Relaxed structures: Pbca HfO2(010) on Cmc21 Si2N2O(110)

1 cell of HfO2(010) on 1 of Si2N2O(110), with [100] along [001]; the film is strained by +0.1% and −3.7% in the plane and +1.3% along its normal. The learned potential PET-MAD placed the film on the substrate, for up to three pairs of terminations. DFT then relaxed up to 6 Å on each side of the interface, with the rest of the substrate held and the rest of the film rigid, and the same atoms of each slab alone.

The interface (16 Hf, 16 N, 40 O and 16 Si atoms), relaxed in r2SCAN+rVV10:
88
Lattice="4.8488 0 0 0 5.2174 0 0 0 51.2" pbc="T T F"
N 0.728 2.259 6.696
Si 2.231 2.621 7.113
O 2.815 4.103 7.223
N 3.181 1.462 7.855
Si 0.028 1.683 8.096
Si 2.426 0.007 8.375
N 0.745 0.19 8.664
O 0.22 2.77 9.33
Si 4.846 4.314 9.781
N 3.168 4.71 9.84
N 0.747 4.506 11.32
Si 2.42 4.879 11.383
O 2.679 1.174 11.914
N 3.174 3.775 12.474
Si 4.848 4.005 12.79
Si 2.423 2.328 13.028
N 0.749 2.558 13.344
O 0.255 5.16 13.905
Si 4.848 1.455 14.44
N 3.174 1.84 14.505
N 0.749 1.605 15.982
Si 2.423 1.991 16.047
O 2.679 3.503 16.582
N 3.174 0.887 17.143
Si 4.848 1.118 17.459
Si 2.423 4.658 17.697
N 0.749 4.888 18.013
O 0.255 2.272 18.573
Si 4.848 3.783 19.105
N 3.176 4.179 19.176
N 0.755 3.91 20.647
Si 2.432 4.285 20.729
O 2.704 0.542 21.346
N 3.184 3.143 21.774
Si 4.848 3.362 22.091
Si 2.459 1.731 22.443
N 0.769 1.939 22.688
O 0.255 4.493 23.24
Si 4.809 0.82 23.701
N 3.227 1.373 23.92
O 0.633 0.683 25.204
O 3.152 4.293 25.341
Hf 2.641 0.937 25.951
Hf 0.095 3.979 26.143
O 1.426 2.539 26.948
O 3.863 2.341 26.991
O 1.439 5.054 27.421
O 3.887 5.095 27.53
Hf 0.265 1.339 28.407
Hf 2.643 3.576 28.363
O 2.133 1.78 29.305
O 4.552 3.151 29.297
O 4.559 0.546 30.201
O 2.119 4.385 30.164
Hf 2.663 0.968 31.1
Hf 0.239 3.941 31.1
O 1.415 2.399 32.035
O 3.84 2.51 32.036
O 3.862 5.011 32.502
O 1.437 5.116 32.501
Hf 0.19 1.33 33.437
Hf 2.614 3.579 33.438
O 3.169 1.776 34.362
O 0.742 3.135 34.36
O 0.743 0.526 35.227
O 3.168 4.384 35.227
Hf 0.191 3.94 36.15
Hf 2.614 0.97 36.151
O 3.863 2.401 37.086
O 1.437 2.509 37.086
O 1.416 5.008 37.552
O 3.84 5.118 37.551
Hf 0.239 1.33 38.488
Hf 2.665 3.579 38.488
O 2.108 1.771 39.419
O 4.532 3.139 39.42
O 4.522 0.52 40.28
O 2.099 4.389 40.282
Hf 2.654 0.93 41.212
Hf 0.23 3.979 41.213
O 1.469 2.453 42.087
O 3.893 2.456 42.088
O 3.823 4.954 42.657
O 1.397 5.172 42.656
Hf 0.133 1.465 43.517
Hf 2.557 3.444 43.518
O 3.288 1.848 44.477
O 0.863 3.064 44.473

The strained slab of Pbca HfO2(010) alone (16 Hf and 32 O atoms), relaxed in r2SCAN+rVV10:
48
Lattice="4.8488 0 0 0 5.2174 0 0 0 33.6" pbc="T T F"
O 0.858 0.472 7.148
O 3.283 4.429 7.148
Hf 2.579 0.831 8.076
Hf 0.154 4.07 8.076
O 3.84 2.338 8.948
O 1.415 2.563 8.948
O 1.483 5.056 9.515
O 3.906 5.062 9.515
Hf 0.242 1.361 10.386
Hf 2.667 3.539 10.386
O 2.12 1.771 11.313
O 4.545 3.129 11.313
O 4.556 0.532 12.186
O 2.131 4.369 12.186
Hf 2.674 0.964 13.107
Hf 0.249 3.936 13.106
O 1.426 2.394 14.042
O 3.85 2.506 14.043
O 3.872 5.007 14.508
O 1.447 5.111 14.508
Hf 0.2 1.326 15.444
Hf 2.624 3.575 15.444
O 3.179 1.772 16.369
O 0.752 3.131 16.366
O 0.754 0.522 17.234
O 3.179 4.38 17.233
Hf 2.624 0.965 18.157
Hf 0.201 3.936 18.156
O 3.873 2.397 19.093
O 1.448 2.504 19.092
O 1.427 5.004 19.559
O 3.85 5.114 19.557
Hf 0.249 1.325 20.494
Hf 2.675 3.574 20.494
O 2.118 1.766 21.425
O 4.542 3.135 21.426
O 4.532 0.515 22.287
O 2.109 4.385 22.288
Hf 2.664 0.925 23.218
Hf 0.241 3.974 23.219
O 1.479 2.448 24.093
O 3.903 2.452 24.094
O 3.833 4.95 24.664
O 1.408 5.167 24.662
Hf 0.143 1.46 25.524
Hf 2.567 3.439 25.525
O 3.298 1.843 26.483
O 0.873 3.06 26.479
